Relaxed crystal structures

Cs2Ni3Se4 (Fmmm), relaxed in PBE:
{"group": "Fmmm", "cell": {"a": 6.254, "b": 10.666, "c": 15.395}, "sites": [["Cs", "8i", 0, 0, 0.3464], ["Ni", "4a", 0, 0, 0], ["Ni", "8e", 0.25, 0.25, 0], ["Se", "16m", 0, 0.1673, 0.0983]]}

CsTaSe3 (P63mc), relaxed in PBE:
{"group": "P6_3mc", "cell": {"a": 7.813, "c": 6.188}, "sites": [["Cs", "2b", "1/3", "2/3", 0.75], ["Ta", "2a", 0, 0, 0.0475], ["Se", "6c", 0.1558, 0.8442, 0.2554]]}

CsScTe2 (P63/mmc), relaxed in PBE:
{"group": "P6_3/mmc", "cell": {"a": 4.369, "c": 17.655}, "sites": [["Cs", "2d", "1/3", "2/3", 0.75], ["Sc", "2a", 0, 0, 0], ["Te", "4f", "1/3", "2/3", 0.0903]]}

ZrTe2 (P-3m1), relaxed in PBE:
{"group": "P-3m1", "cell": {"a": 3.974, "c": 7.062}, "sites": [["Zr", "1a", 0, 0, 0], ["Te", "2d", "1/3", "2/3", 0.2549]]}
